Relaxed point defects in GeTi3O8 (Cmmm)

Each is one defect in a periodic cell, named by the atoms that it adds and removes. Nearby atoms may have rearranged, and its site needn't be the most stable one. Unless it was free, the lattice is the bulk crystal's, which may come from another functional.

Ti in place of one O atom (Ge8O63Ti25, charge +4), loosely relaxed in r2SCAN:
96
Lattice="6.4278 -6.4402 -5.8783 6.4278 6.4402 -5.8783 6.4278 -6.4402 5.8783" pbc="T T T"
O 12.927 -1.304 -10.276
O 11.006 0.174 -8.97
Ti 9.667 -3.246 -8.769
O 14.119 -3.232 -8.765
Ti 12.965 -0.334 -8.688
O 9.672 -4.465 -7.301
O 16.083 -4.446 -7.296
Ti 12.833 -3.317 -7.337
O 9.711 -1.954 -7.331
Ti 9.671 0.062 -7.295
O 9.682 2.011 -7.35
O 12.818 -1.318 -7.206
O 7.774 -3.245 -5.911
Ge 9.683 -3.195 -5.878
O 11.562 -3.241 -5.857
O 14.108 -3.211 -5.89
Ge 15.955 -3.155 -5.943
O 8.373 0.037 -5.931
O 10.946 0.024 -5.864
O 7.744 3.235 -5.907
Ge 6.609 -6.358 -5.817
O 17.103 -6.35 -5.732
Ti 15.573 -6.705 -4.501
O 15.881 -4.498 -4.467
O 9.599 -1.959 -4.461
O 6.433 -1.141 -4.494
O 6.464 1.257 -4.469
O 9.639 1.977 -4.454
O 12.98 -7.693 -4.447
Ti 9.685 -6.432 -4.415
O 12.877 -5.215 -4.441
Ti 17.666 -4.955 -4.429
O 9.671 -4.455 -4.443
Ti 12.816 -3.218 -4.421
Ti 6.708 -2.885 -4.442
O 12.851 -1.247 -4.439
Ti 9.639 0.008 -4.416
Ti 6.481 3.187 -4.401
O 5.27 -3.564 -3.176
O 8.368 -6.408 -2.963
O 4.481 0.032 -2.979
O 10.894 -0.003 -2.955
O 5.178 3.21 -2.953
O 14.128 -9.629 -2.921
O 10.896 -6.462 -2.938
Ti 12.797 -6.43 -2.935
O 7.717 -3.213 -2.931
Ti 9.704 -3.206 -2.942
O 11.618 -3.165 -2.928
O 14.105 -3.129 -2.921
O 8.38 0.02 -2.943
Ti 12.866 -0.049 -2.876
Ti 6.447 0.051 -2.882
O 14.803 -6.464 -2.846
Ti 12.855 -9.659 -1.517
O 12.85 -5.145 -1.475
O 9.665 -4.471 -1.461
O 6.338 -1.308 -1.525
Ti 3.246 0.039 -1.498
Ti 9.689 0.004 -1.492
O 9.692 -8.398 -1.445
O 12.813 -7.682 -1.385
Ti 9.653 -6.423 -1.426
O 6.446 -5.268 -1.423
Ti 6.442 -3.35 -1.436
Ti 12.827 -3.173 -1.392
O 3.31 -1.964 -1.419
O 9.686 -1.967 -1.412
O 6.363 1.222 -1.408
O 12.804 -1.178 -1.314
O 8.201 -0.056 -0.163
Ge 12.859 -6.343 -0.057
O 7.725 -3.253 -0.06
O 8.358 -6.472 -0.009
O 10.936 -6.392 -0.006
Ge 9.658 -3.264 -0.032
Ge 3.243 -3.231 0.005
O 5.162 -3.241 0.004
O 11.572 -3.235 0.026
Ge 6.339 -0.084 -0.017
O 2.011 0.004 -0.014
O 4.511 -0.025 0.01
O 11.641 -9.905 0.144
Ge 6.435 -6.421 0.067
O 9.706 -8.453 1.39
O 9.615 -4.469 1.421
O 3.215 -1.977 1.427
O 9.603 -2.028 1.407
Ti 9.652 -6.394 1.452
O 6.475 -5.19 1.467
Ti 6.456 -3.274 1.457
Ti 3.237 -3.221 2.907
O 5.189 -3.194 2.912
Ti 9.502 -9.494 2.986
O 8.411 -6.529 2.95
O 6.474 -5.146 4.339

Ti in place of one O atom (Ge8O63Ti25, charge +6), loosely relaxed in r2SCAN:
96
Lattice="6.4278 -6.4402 -5.8783 6.4278 6.4402 -5.8783 6.4278 -6.4402 5.8783" pbc="T T T"
O 13.116 -1.174 -10.149
O 11.647 -3.202 -8.821
O 10.895 0.048 -8.821
Ti 9.649 3.058 -8.822
O 13.117 -1.172 -7.494
O 9.707 -4.464 -7.296
Ti 12.749 -3.387 -7.266
O 9.645 -1.957 -7.34
Ti 9.657 -0.064 -7.265
O 9.669 1.985 -7.289
O 16.137 -4.484 -7.232
O 8.378 -6.383 -5.929
O 14.793 -6.43 -5.875
O 7.745 -3.184 -5.886
Ge 9.65 -3.182 -5.911
O 14.138 -3.218 -5.913
O 11.567 -3.133 -5.881
O 10.987 -0.06 -5.91
O 8.366 0.011 -5.889
O 7.709 3.221 -5.852
Ge 12.878 -6.442 -5.838
Ti 9.626 -6.301 -4.661
Ti 16.086 -6.506 -4.499
O 6.46 -5.153 -4.539
O 16.096 -4.455 -4.476
O 9.722 -4.425 -4.475
O 9.64 -1.957 -4.458
O 6.473 -1.226 -4.468
O 12.908 -1.209 -4.466
O 6.416 1.205 -4.474
O 9.707 1.956 -4.531
Ti 6.317 3.052 -4.496
O 12.83 -7.638 -4.379
O 12.771 -5.177 -4.432
Ti 6.413 -3.141 -4.444
Ti 12.884 -3.12 -4.388
Ti 9.693 -0.068 -4.417
Ti 8.04 -8.041 -2.946
O 14.896 -6.35 -2.943
O 8.731 -6.258 -2.943
Ti 13.123 -6.309 -2.943
Ti 6.19 -6.03 -2.943
O 5.205 -3.299 -2.942
O 7.698 -3.23 -2.943
Ti 9.627 -3.209 -2.943
O 14.131 -3.246 -2.943
O 11.615 -3.141 -2.944
Ti 6.535 -0.055 -2.941
O 4.538 -0.018 -2.943
O 8.431 0.042 -2.941
O 10.918 0.079 -2.942
Ti 9.9 2.853 -2.942
O 7.754 3.04 -2.942
Ti 3.228 3.104 -2.942
O 9.521 -8.363 -1.578
Ti 3.287 -0.083 -1.552
O 12.831 -7.638 -1.508
O 12.77 -5.177 -1.455
Ti 12.889 -3.119 -1.494
Ti 9.692 -0.068 -1.465
Ti 12.932 -9.585 -1.445
O 9.722 -4.425 -1.411
Ti 6.408 -3.139 -1.436
O 3.214 -1.965 -1.421
O 9.642 -1.958 -1.429
O 6.473 -1.226 -1.418
O 12.909 -1.208 -1.419
O 6.416 1.206 -1.41
O 6.461 -5.151 -1.345
Ti 9.627 -6.303 -1.225
Ge 9.624 -9.625 -0.004
O 11.57 -9.57 -0.033
O 10.97 -6.482 0.003
Ge 6.452 -6.428 0.019
O 8.378 -6.383 0.043
Ge 12.88 -6.441 -0.05
Ge 3.195 -3.186 -0.004
O 7.746 -3.184 0
Ge 9.649 -3.181 0.025
O 5.141 -3.13 0.026
O 11.566 -3.133 -0.004
O 10.988 -0.061 0.025
O 4.541 -0.042 -0.012
O 9.642 -8.405 1.415
O 6.442 -5.165 1.417
O 9.707 -4.464 1.409
Ti 6.507 -3.144 1.44
Ti 9.716 -6.522 1.543
O 9.644 -1.957 1.454
O 3.093 -1.924 1.571
O 8.433 -6.398 2.934
Ti 6.473 -6.276 2.934
O 5.233 -3.224 2.935
O 7.72 -3.232 2.935
O 6.442 -5.165 4.452
Ge 6.451 -6.424 5.851

Ti in place of one O atom (Ge8O63Ti25, charge +3, atomic moments summing to 0.8 μB), loosely relaxed in r2SCAN:
96
Lattice="6.4278 -6.4402 -5.8783 6.4278 6.4402 -5.8783 6.4278 -6.4402 5.8783" pbc="T T T"
O 13.049 -1.374 -10.246
O 11.55 -3.249 -8.769
O 10.934 -0.104 -8.817
Ti 12.906 -0.092 -8.808
O 9.591 -4.497 -7.285
O 16.101 -4.45 -7.34
Ti 12.852 -3.247 -7.31
O 9.605 -1.996 -7.287
O 12.898 -1.262 -7.287
Ti 9.675 -0.005 -7.328
O 9.691 1.966 -7.342
Ge 12.937 -6.436 -5.879
O 14.838 -6.413 -5.88
O 17.425 -6.377 -5.878
O 7.651 -3.294 -5.879
O 14.148 -3.278 -5.879
Ge 9.593 -3.239 -5.878
O 11.543 -3.239 -5.878
Ge 16.056 -3.217 -5.879
Ge 6.437 0.01 -5.879
O 8.382 0.024 -5.879
O 10.95 -0.021 -5.879
Ge 12.852 -0.006 -5.879
O 7.689 3.098 -5.88
Ge 9.743 3.078 -5.879
Ti 7.824 5.026 -5.88
O 12.905 -7.686 -4.475
O 9.592 -4.495 -4.472
O 9.604 -1.994 -4.47
O 12.898 -1.262 -4.471
O 6.472 -1.223 -4.469
Ti 16.136 -6.406 -4.42
O 12.845 -5.218 -4.442
O 16.1 -4.451 -4.418
Ti 12.852 -3.248 -4.448
Ti 6.369 -3.128 -4.391
Ti 9.681 -0.002 -4.426
O 6.433 1.212 -4.44
O 9.69 1.967 -4.416
Ti 9.901 -6.328 -4.292
Ti 6.28 3.064 -4.343
O 6.3 -5.078 -4.236
Ti 16.001 -9.561 -2.961
O 11.549 -9.51 -3.001
Ti 12.98 -6.532 -2.991
O 8.452 -6.418 -2.983
O 14.087 -3.303 -2.951
O 11.551 -3.249 -2.989
Ti 16.005 -3.161 -2.965
O 4.548 -0.051 -3.021
Ti 12.913 -0.092 -2.95
Ti 9.576 -9.595 -2.916
O 14.088 -9.615 -2.945
O 10.977 -6.49 -2.859
O 14.864 -6.433 -2.945
O 7.661 -3.175 -2.934
O 5.122 -3.07 -2.879
Ti 9.576 -3.116 -2.918
Ti 6.556 -0.088 -2.889
O 10.934 -0.104 -2.941
O 8.436 0.008 -2.934
O 7.659 3.137 -2.928
Ti 3.481 0.11 -1.581
Ti 12.794 -9.569 -1.489
Ti 12.71 -3.378 -1.537
Ti 6.425 -3.283 -1.464
O 13.047 -1.374 -1.511
Ti 9.711 0.039 -1.459
O 9.591 -8.409 -1.421
O 12.9 -7.663 -1.411
Ti 9.607 -6.402 -1.422
O 6.431 -5.213 -1.435
O 12.859 -5.23 -1.439
O 9.63 -4.464 -1.447
O 9.644 -1.971 -1.414
O 6.476 -1.246 -1.406
O 6.414 1.223 -1.437
O 2.983 -1.905 -1.296
Ge 12.812 -12.332 -0.001
O 11.536 -9.643 -0.001
O 8.345 -6.42 0
O 10.937 -6.443 -0.001
O 5.143 -3.188 -0.001
O 7.708 -3.235 -0.001
Ge 9.611 -3.24 0
O 11.537 -3.236 0
O 4.523 -0.019 0.001
O 2.98 -1.904 1.294
O 9.59 -8.409 1.42
Ti 9.607 -6.406 1.428
O 6.431 -5.213 1.433
O 9.63 -4.465 1.445
O 9.643 -1.972 1.414
Ti 6.425 -3.284 1.462
O 8.45 -6.419 2.982
O 6.3 -5.078 4.235

Ti in place of one O atom (Ge8O63Ti25, charge +5, atomic moments summing to 0.7 μB), loosely relaxed in r2SCAN:
96
Lattice="6.4278 -6.4402 -5.8783 6.4278 6.4402 -5.8783 6.4278 -6.4402 5.8783" pbc="T T T"
O 12.875 -1.217 -10.346
O 10.984 0.206 -8.991
Ti 9.647 -3.231 -8.757
O 14.108 -3.178 -8.775
Ti 12.937 -0.295 -8.695
Ti 12.789 -3.297 -7.368
O 9.665 2.025 -7.363
O 9.681 -4.461 -7.307
O 16.083 -4.42 -7.256
O 9.72 -1.943 -7.343
Ti 9.652 0.085 -7.29
O 12.79 -1.306 -7.223
Ge 15.835 -3.127 -5.954
O 8.359 -6.412 -5.883
O 7.823 -3.23 -5.935
Ge 9.697 -3.18 -5.878
O 11.549 -3.242 -5.865
O 14.049 -3.205 -5.89
O 8.364 0.045 -5.93
O 10.932 0.037 -5.867
O 7.739 3.236 -5.906
O 17.342 -6.284 -5.766
O 12.886 -7.724 -4.455
O 15.902 -4.483 -4.474
O 9.57 -1.945 -4.451
O 12.827 -1.263 -4.466
O 6.447 -1.118 -4.475
O 6.465 1.271 -4.462
Ti 15.737 -6.684 -4.447
Ti 9.658 -6.384 -4.43
O 12.858 -5.242 -4.439
Ti 4.83 -4.796 -4.393
O 9.664 -4.439 -4.436
Ti 12.792 -3.352 -4.42
Ti 6.823 -2.842 -4.432
Ti 9.639 0.041 -4.406
O 9.623 1.989 -4.442
Ti 6.488 3.168 -4.417
O 5.29 -3.473 -3.133
Ti 9.668 -9.604 -2.975
O 8.35 -6.405 -2.964
O 14.102 -3.16 -2.953
Ti 12.877 -0.144 -2.986
O 4.478 0.019 -2.963
O 5.176 3.221 -2.976
O 14.125 -9.667 -2.917
Ti 12.778 -6.608 -2.91
O 10.878 -6.467 -2.944
O 14.803 -6.514 -2.889
O 7.74 -3.21 -2.884
Ti 9.715 -3.168 -2.925
O 11.614 -3.204 -2.935
O 8.391 0.038 -2.909
O 10.895 0.022 -2.948
Ti 6.424 0.056 -2.854
Ti 12.862 -9.786 -1.49
O 12.861 -5.195 -1.494
O 9.661 -4.457 -1.454
O 6.368 -1.283 -1.484
Ti 9.684 0.04 -1.496
Ti 3.22 0.057 -1.48
O 9.682 -8.385 -1.44
O 12.805 -7.715 -1.368
Ti 9.637 -6.394 -1.438
O 6.438 -5.259 -1.439
Ti 6.442 -3.329 -1.415
Ti 12.831 -3.289 -1.414
O 3.285 -1.948 -1.395
O 9.71 -1.94 -1.392
O 12.805 -1.286 -1.448
O 6.394 1.234 -1.39
O 8.276 -0.051 -0.069
Ge 12.927 -0.113 -0.079
O 8.35 -6.472 -0.01
Ge 6.426 -6.424 0.038
O 10.935 -6.385 -0.009
Ge 12.851 -6.351 -0.048
O 5.155 -3.261 0.005
Ge 9.664 -3.256 -0.025
O 11.583 -3.251 0.015
Ge 3.238 -3.229 0.01
O 7.728 -3.245 -0.032
Ge 6.364 -0.068 0.004
O 4.494 -0.001 0.002
O 11.8 -9.924 0.204
O 9.709 -8.46 1.366
Ti 9.661 -6.369 1.443
O 9.62 -4.469 1.421
O 3.224 -1.967 1.427
O 9.646 -2.027 1.408
O 6.464 -5.206 1.455
Ti 6.45 -3.299 1.462
O 8.404 -6.532 2.94
O 5.195 -3.233 2.946
Ti 9.485 -9.44 2.996
O 6.454 -5.234 4.431

Ge in place of one O atom (Ge9O63Ti24, charge +2), loosely relaxed in r2SCAN:
96
Lattice="6.4278 -6.4402 -5.8783 6.4278 6.4402 -5.8783 6.4278 -6.4402 5.8783" pbc="T T T"
O 12.777 -1.291 -10.097
Ti 16.064 -3.241 -8.794
O 10.88 0.02 -8.809
O 9.624 -4.483 -7.267
O 16.092 -4.469 -7.316
Ti 12.847 -3.17 -7.31
O 9.655 -1.989 -7.304
O 12.849 -1.244 -7.265
Ti 9.687 -0.04 -7.321
O 9.633 1.971 -7.278
O 17.302 -6.446 -5.868
O 14.154 -3.25 -5.896
O 7.697 -3.217 -5.877
Ge 9.623 -3.217 -5.871
O 11.554 -3.233 -5.865
Ge 6.438 0.003 -5.881
O 8.372 -0.026 -5.877
O 10.947 0.007 -5.859
O 7.75 3.533 -5.909
O 10.98 -6.436 -5.808
O 12.883 -5.207 -4.457
O 9.561 -4.514 -4.486
O 16.088 -4.479 -4.469
O 6.459 -1.207 -4.451
O 12.891 -1.238 -4.471
O 6.508 1.292 -4.501
O 12.896 -7.685 -4.441
Ti 16.037 -6.433 -4.381
Ti 12.886 -3.164 -4.446
Ti 6.378 -3.088 -4.399
O 9.641 -1.992 -4.442
Ti 9.657 -0.036 -4.441
O 9.616 1.973 -4.443
Ti 9.787 -6.44 -4.263
O 6.391 -5.09 -4.295
Ti 6.355 3.282 -4.344
O 4.564 0.01 -3.101
O 11.591 -9.616 -2.968
Ti 12.928 -6.428 -2.995
O 11.566 -3.276 -2.986
O 14.107 -3.328 -2.966
Ti 16.028 -3.282 -2.952
Ti 6.522 0.133 -2.958
O 14.115 -9.65 -2.917
Ti 6.464 -6.42 -2.887
O 8.419 -6.442 -2.949
O 10.957 -6.424 -2.89
O 14.826 -6.44 -2.909
Ti 9.561 -3.252 -2.944
O 5.151 -3.166 -2.918
O 7.669 -3.178 -2.929
O 8.41 0.006 -2.945
O 10.917 -0.021 -2.945
O 5.143 3.15 -2.907
O 7.671 3.191 -2.921
O 13.035 -1.373 -1.723
Ti 12.851 -9.58 -1.452
Ti 12.701 -3.342 -1.544
Ti 6.418 -3.181 -1.457
Ti 9.638 -0.025 -1.476
Ti 3.616 0.139 -1.527
O 9.633 -8.414 -1.429
O 12.862 -7.668 -1.429
Ti 9.654 -6.447 -1.366
O 6.427 -5.17 -1.389
O 12.912 -5.196 -1.411
O 9.636 -4.462 -1.436
O 3.22 -1.978 -1.44
O 9.657 -1.978 -1.449
O 6.402 -1.217 -1.445
O 6.382 1.241 -1.425
Ge 1.588 -1.099 -0.52
Ge 9.644 -9.655 -0.006
O 11.552 -9.647 0.011
Ge 6.431 -6.42 0.008
O 8.35 -6.432 -0.009
O 10.953 -6.429 -0.018
Ge 3.312 -3.289 0.022
O 5.159 -3.205 0.026
O 7.726 -3.177 -0.009
Ge 9.627 -3.22 -0.01
O 11.562 -3.191 -0.018
Ge 6.482 -0.011 -0.004
O 8.358 -0.006 -0.016
Ge 12.63 -12.566 0.128
O 9.606 -8.424 1.429
O 6.468 -5.173 1.412
O 9.625 -4.453 1.415
O 9.645 -1.97 1.434
O 3.189 -1.941 1.395
Ti 9.564 -6.474 1.504
Ti 6.454 -3.218 1.47
Ti 6.421 -6.361 2.925
Ti 9.611 -3.212 2.895
O 8.46 -6.397 2.997
O 6.369 -5.149 4.401

Ge in place of one O atom (Ge9O63Ti24, charge +4), loosely relaxed in r2SCAN:
96
Lattice="6.4278 -6.4402 -5.8783 6.4278 6.4402 -5.8783 6.4278 -6.4402 5.8783" pbc="T T T"
O 12.963 -1.24 -10.223
O 14.164 -3.102 -8.838
O 10.802 0.047 -8.818
O 12.897 -1.208 -7.425
O 9.623 -4.472 -7.304
Ti 12.777 -3.239 -7.281
O 9.622 -1.968 -7.33
Ti 9.56 0.005 -7.287
O 9.601 1.974 -7.302
O 16.069 -4.51 -7.239
Ge 12.915 -6.423 -5.881
O 7.717 -3.2 -5.869
Ge 9.617 -3.208 -5.907
O 11.538 -3.199 -5.895
O 14.125 -3.191 -5.898
Ge 6.465 -0.012 -5.891
O 10.937 -0.024 -5.918
O 7.688 3.228 -5.851
Ge 9.599 3.234 -5.888
O 8.417 -6.451 -5.818
O 8.345 -0.021 -5.85
Ti 9.907 -6.322 -4.559
Ti 16.008 -6.449 -4.473
O 6.477 -5.198 -4.469
O 12.821 -5.186 -4.469
O 9.639 -4.462 -4.46
O 16.038 -4.465 -4.463
O 9.649 -1.992 -4.456
O 12.849 -1.243 -4.456
O 6.444 1.233 -4.45
O 9.643 1.954 -4.5
Ti 6.287 3.109 -4.484
O 12.829 -7.671 -4.45
Ti 12.849 -3.194 -4.398
Ti 6.409 -3.148 -4.427
O 6.43 -1.237 -4.445
Ti 9.68 -0.094 -4.421
Ge 8.137 -7.782 -3.191
O 14.104 -3.224 -2.951
Ti 16.047 -9.657 -2.94
O 10.82 -6.402 -2.932
Ti 12.886 -6.418 -2.94
O 14.783 -6.436 -2.949
Ti 6.127 -6.139 -2.906
O 5.174 -3.314 -2.938
Ti 9.62 -3.26 -2.919
Ti 16.065 -3.269 -2.948
O 7.679 -3.205 -2.942
O 11.592 -3.215 -2.935
O 4.47 0.002 -2.936
Ti 6.452 0.012 -2.925
O 8.414 -0.006 -2.939
O 10.905 0.053 -2.935
Ti 9.823 2.886 -2.914
O 5.178 3.188 -2.945
O 9.619 -8.433 -1.522
Ti 12.887 -3.198 -1.484
Ti 6.397 -3.142 -1.454
Ti 9.688 -0.1 -1.46
Ti 3.158 -0.015 -1.501
Ti 12.893 -9.655 -1.436
O 12.839 -7.683 -1.445
O 6.476 -5.169 -1.386
O 12.844 -5.195 -1.415
O 9.609 -4.503 -1.441
O 3.199 -1.973 -1.428
O 9.644 -2.004 -1.422
O 6.446 -1.229 -1.436
O 12.877 -1.242 -1.412
O 6.473 1.266 -1.449
Ti 9.801 -6.449 -1.32
O 4.581 0.002 -0.095
Ge 9.612 -9.631 0.004
O 11.556 -9.648 -0.01
Ge 6.465 -6.474 -0.01
O 8.385 -6.478 -0.037
O 10.981 -6.455 0.045
O 5.112 -3.187 0.006
O 7.709 -3.202 -0.011
Ge 9.605 -3.247 0.013
O 11.526 -3.22 -0.016
Ge 0.055 -0.015 0.004
O 8.356 -0.021 -0.026
O 10.957 -0.043 0.037
O 9.648 -8.412 1.434
O 6.447 -5.205 1.407
O 9.63 -4.485 1.418
Ti 6.458 -3.207 1.431
O 9.628 -1.982 1.432
Ti 9.62 -6.452 1.516
O 3.145 -1.961 1.513
Ti 6.417 -6.378 2.933
O 8.376 -6.445 2.933
O 5.204 -3.275 2.936
O 7.679 -3.225 2.93
O 6.463 -5.204 4.467

Ge in place of one O atom (Ge9O63Ti24, charge +6), loosely relaxed in r2SCAN:
96
Lattice="6.4278 -6.4402 -5.8783 6.4278 6.4402 -5.8783 6.4278 -6.4402 5.8783" pbc="T T T"
O 12.896 -1.152 -10.36
O 11.014 0.263 -9.058
Ti 9.649 -3.26 -8.762
O 14.106 -3.175 -8.782
Ti 12.939 -0.299 -8.658
Ti 12.788 -3.332 -7.373
O 9.716 -1.944 -7.359
O 9.66 2.01 -7.368
O 9.679 -4.467 -7.307
Ti 9.615 0.076 -7.271
O 16.075 -4.431 -7.246
O 12.776 -1.334 -7.223
O 8.331 -6.421 -5.894
O 7.813 -3.243 -5.929
Ge 9.688 -3.181 -5.884
O 11.541 -3.248 -5.874
O 14.039 -3.206 -5.898
Ge 15.824 -3.132 -5.942
O 8.358 0.026 -5.925
O 10.935 0.023 -5.876
O 7.727 3.247 -5.921
Ge 12.857 -0.013 -5.839
O 17.507 -6.195 -5.709
O 12.884 -7.73 -4.46
O 12.863 -5.252 -4.457
O 15.907 -4.468 -4.494
O 6.443 -1.144 -4.47
O 6.47 1.254 -4.475
O 9.608 1.989 -4.455
Ti 15.741 -6.693 -4.427
Ti 9.624 -6.314 -4.435
Ge 17.647 -4.804 -4.437
O 9.64 -4.438 -4.446
Ti 12.775 -3.179 -4.429
Ti 6.827 -2.868 -4.411
O 9.568 -1.947 -4.449
O 12.819 -1.261 -4.441
Ti 9.68 0.087 -4.415
Ti 6.493 3.141 -4.426
O 5.306 -3.546 -3.179
Ti 9.667 -9.519 -2.99
O 10.867 -6.469 -2.954
O 8.339 -6.402 -2.958
Ti 12.757 -6.411 -2.984
O 11.597 -3.281 -2.95
O 14.093 -3.214 -2.962
O 4.476 0.024 -2.965
O 5.18 3.213 -2.988
O 14.802 -6.523 -2.893
O 7.746 -3.226 -2.867
Ti 9.71 -3.071 -2.903
Ti 6.391 0.041 -2.872
O 8.389 0.036 -2.917
O 10.894 0.05 -2.947
O 12.788 -1.347 -1.573
Ti 12.86 -9.66 -1.493
O 12.862 -5.223 -1.481
O 9.657 -4.455 -1.451
O 6.36 -1.301 -1.498
Ti 3.234 0.044 -1.482
Ti 9.615 0.119 -1.537
O 9.693 -8.397 -1.433
O 12.787 -7.754 -1.369
Ti 9.656 -6.358 -1.439
O 6.435 -5.286 -1.443
Ti 6.432 -3.356 -1.412
Ti 12.812 -3.281 -1.428
O 3.28 -1.955 -1.412
O 9.737 -1.926 -1.38
O 6.405 1.21 -1.394
Ge 12.939 -0.26 -0.189
Ge 12.84 -6.396 -0.053
O 8.301 -0.065 -0.067
O 8.347 -6.491 -0.018
O 10.932 -6.393 -0.007
O 5.147 -3.267 -0.003
Ge 9.661 -3.261 -0.023
Ge 3.229 -3.234 -0.004
O 7.72 -3.247 -0.042
O 11.585 -3.243 0.02
Ge 6.36 -0.086 -0.01
O 4.483 -0.006 0
O 11.798 -9.983 0.234
O 9.706 -8.457 1.377
Ti 9.632 -6.386 1.437
O 6.465 -5.199 1.411
O 9.612 -4.472 1.416
O 3.223 -1.967 1.409
O 9.652 -2.025 1.408
Ti 6.44 -3.211 1.458
O 8.403 -6.508 2.932
Ti 6.453 -6.349 2.898
O 5.188 -3.277 2.94
Ti 9.46 -9.463 2.989
O 7.685 -3.249 2.964
O 6.48 -5.273 4.461

Ge in place of one O atom (Ge9O63Ti24, charge +3, atomic moments summing to 0.9 μB), loosely relaxed in r2SCAN:
96
Lattice="6.4278 -6.4402 -5.8783 6.4278 6.4402 -5.8783 6.4278 -6.4402 5.8783" pbc="T T T"
O 12.824 -1.218 -10.3
O 14.091 -3.203 -8.82
Ti 16.062 -3.243 -8.788
O 10.898 -0.006 -8.84
O 9.634 -4.465 -7.276
O 16.072 -4.463 -7.319
Ti 12.844 -3.166 -7.314
O 9.661 -1.984 -7.302
O 12.852 -1.235 -7.278
Ti 9.704 -0.046 -7.327
O 9.659 1.973 -7.293
O 17.291 -6.431 -5.872
O 7.701 -3.193 -5.87
Ge 9.626 -3.214 -5.868
O 11.559 -3.216 -5.863
O 14.147 -3.239 -5.898
Ge 6.441 0.007 -5.88
O 8.388 -0.018 -5.881
O 10.96 0.012 -5.859
O 7.763 3.434 -5.909
O 10.964 -6.431 -5.824
O 12.88 -5.2 -4.452
O 9.565 -4.511 -4.484
O 16.064 -4.468 -4.461
O 6.455 -1.201 -4.451
O 12.904 -1.233 -4.455
O 6.509 1.302 -4.5
O 12.883 -7.683 -4.442
Ti 16.024 -6.447 -4.385
Ti 12.884 -3.166 -4.437
Ti 6.378 -3.091 -4.397
O 9.646 -1.992 -4.438
Ti 9.667 -0.05 -4.438
O 9.638 1.957 -4.422
Ti 6.355 3.27 -4.364
Ti 9.8 -6.434 -4.269
O 6.426 -5.103 -4.335
O 4.566 0.043 -3.105
O 11.594 -9.631 -2.957
O 8.418 -6.461 -2.963
Ti 12.932 -6.431 -2.989
O 11.559 -3.269 -2.986
Ti 16.021 -3.294 -2.968
O 8.41 0.009 -2.951
Ti 6.531 0.127 -2.964
O 14.114 -9.651 -2.909
Ti 6.481 -6.42 -2.891
O 10.956 -6.42 -2.893
O 14.83 -6.433 -2.905
Ti 9.554 -3.258 -2.941
O 14.096 -3.276 -2.935
O 5.135 -3.156 -2.917
O 7.664 -3.181 -2.932
O 10.932 -0.022 -2.923
O 5.15 3.213 -2.935
O 12.982 -1.338 -1.553
Ti 3.612 0.166 -1.566
Ti 12.677 -3.351 -1.539
Ti 6.416 -3.171 -1.461
Ti 9.623 -0.034 -1.477
Ti 12.856 -9.579 -1.441
O 9.637 -8.411 -1.43
O 12.858 -7.67 -1.424
Ti 9.663 -6.451 -1.376
O 6.433 -5.175 -1.413
O 12.902 -5.2 -1.413
O 9.629 -4.466 -1.437
O 9.649 -1.98 -1.446
O 3.176 -1.941 -1.394
O 6.392 -1.207 -1.448
O 6.363 1.251 -1.432
Ge 1.656 -1.217 -0.471
O 11.548 -9.659 0.012
Ge 9.639 -9.648 -0.011
Ge 6.435 -6.416 0.008
O 8.349 -6.431 -0.015
O 10.943 -6.427 -0.009
Ge 3.33 -3.333 0.034
O 5.164 -3.219 0.025
O 7.715 -3.181 -0.012
Ge 9.609 -3.229 -0.011
O 11.541 -3.21 -0.011
Ge 6.47 -0.004 -0.002
O 8.348 0.002 -0.018
Ge 12.615 -12.61 0.124
O 9.602 -8.42 1.429
O 6.48 -5.182 1.429
O 9.609 -4.454 1.425
O 9.626 -1.968 1.424
O 3.185 -1.948 1.372
Ti 9.552 -6.47 1.492
Ti 6.453 -3.22 1.48
Ti 6.425 -6.38 2.943
Ti 9.603 -3.195 2.895
O 8.475 -6.426 3.033
O 6.422 -5.18 4.463
